Relaxed structures: Fm-3m Ar(110) on Pna21 CdP2(100)

3 cells of Ar(110) on 2 of CdP2(100), with [001] along [001]; the film is strained by −0.1% and −1.6% in the plane and +1.1% along its normal. The learned potential PET-MAD placed the film on the substrate, for up to three pairs of terminations. DFT then relaxed up to 6 Å on each side of the interface, with the rest of the substrate held and the rest of the film rigid, and the same atoms of each slab alone.

The interface (Ar30Cd16P32), relaxed in r2SCAN+rVV10:
78
Lattice="5.1701 0 0 0 10.8047 0 0 0 51.2" pbc="T T F"
P 4.522 2.499 6.862
P 4.522 7.901 6.862
Cd 2.795 0.645 7.147
Cd 2.795 6.047 7.147
P 3.411 3.843 8.154
P 3.411 9.245 8.154
P 0.71 1.497 8.306
P 0.71 6.899 8.306
P 1.788 3.017 9.412
P 1.788 8.42 9.412
Cd 0.014 4.845 9.752
Cd 0.014 10.248 9.752
Cd 2.588 2.16 11.646
Cd 2.588 7.562 11.646
P 4.375 0.318 11.981
P 4.375 5.72 11.981
P 3.357 4.176 13.104
P 3.357 9.579 13.104
P 0.772 1.226 13.229
P 0.772 6.628 13.229
P 1.79 5.085 14.352
P 1.79 10.487 14.352
Cd 0.003 3.242 14.687
Cd 0.003 8.645 14.687
Cd 2.588 0.541 16.605
Cd 2.588 5.944 16.605
P 4.375 2.384 16.94
P 4.375 7.786 16.94
P 3.357 3.927 18.064
P 3.357 9.33 18.064
P 0.772 1.475 18.188
P 0.772 6.878 18.188
P 1.79 3.019 19.312
P 1.79 8.421 19.312
Cd 0.003 4.861 19.647
Cd 0.003 10.264 19.647
Cd 2.601 2.16 21.565
Cd 2.596 7.569 21.572
P 4.379 0.315 21.901
P 4.375 5.723 21.9
P 3.294 4.217 23.03
P 3.297 9.621 23.04
P 0.82 1.173 23.16
P 0.816 6.573 23.166
Cd 0.213 3.37 24.203
Cd 0.22 8.772 24.209
P 1.927 5.23 24.466
P 1.929 10.643 24.469
Ar 4.282 2.467 27.071
Ar 4.497 6.134 27.146
Ar 4.344 9.674 27.288
Ar 1.767 0.705 29.017
Ar 1.814 4.3 28.958
Ar 1.821 7.894 29.069
Ar 4.388 2.511 30.87
Ar 4.407 6.097 30.903
Ar 4.397 9.71 30.943
Ar 1.815 0.707 32.743
Ar 1.815 4.309 32.743
Ar 1.815 7.91 32.743
Ar 4.4 2.508 34.594
Ar 4.4 6.11 34.594
Ar 4.4 9.711 34.594
Ar 1.815 0.707 36.446
Ar 1.815 4.309 36.446
Ar 1.815 7.91 36.446
Ar 4.4 2.508 38.297
Ar 4.4 6.11 38.297
Ar 4.4 9.711 38.297
Ar 1.804 0.694 40.301
Ar 1.804 4.296 40.301
Ar 1.804 7.897 40.301
Ar 4.363 2.488 42.237
Ar 4.363 6.089 42.237
Ar 4.363 9.691 42.237
Ar 1.773 0.696 44.187
Ar 1.773 4.297 44.187
Ar 1.773 7.899 44.187

The strained slab of Fm-3m Ar(110) alone (Ar30), relaxed in r2SCAN+rVV10:
30
Lattice="5.1701 0 0 0 10.8047 0 0 0 30.72" pbc="T T F"
Ar 4.367 2.502 6.725
Ar 4.38 6.107 6.726
Ar 4.374 9.697 6.714
Ar 1.812 4.283 8.65
Ar 1.808 7.892 8.65
Ar 1.805 0.682 8.651
Ar 4.408 2.508 10.592
Ar 4.419 6.116 10.595
Ar 4.407 9.713 10.587
Ar 1.851 0.737 12.562
Ar 1.851 4.338 12.562
Ar 1.851 7.94 12.562
Ar 4.436 2.538 14.413
Ar 4.436 6.139 14.413
Ar 4.436 9.741 14.413
Ar 1.851 0.737 16.265
Ar 1.851 4.338 16.265
Ar 1.851 7.94 16.265
Ar 4.436 2.538 18.116
Ar 4.436 6.139 18.116
Ar 4.436 9.741 18.116
Ar 1.84 0.724 20.12
Ar 1.84 4.325 20.12
Ar 1.84 7.927 20.12
Ar 4.399 2.517 22.056
Ar 4.399 6.119 22.056
Ar 4.399 9.721 22.056
Ar 1.809 0.725 24.006
Ar 1.809 4.327 24.006
Ar 1.809 7.928 24.006
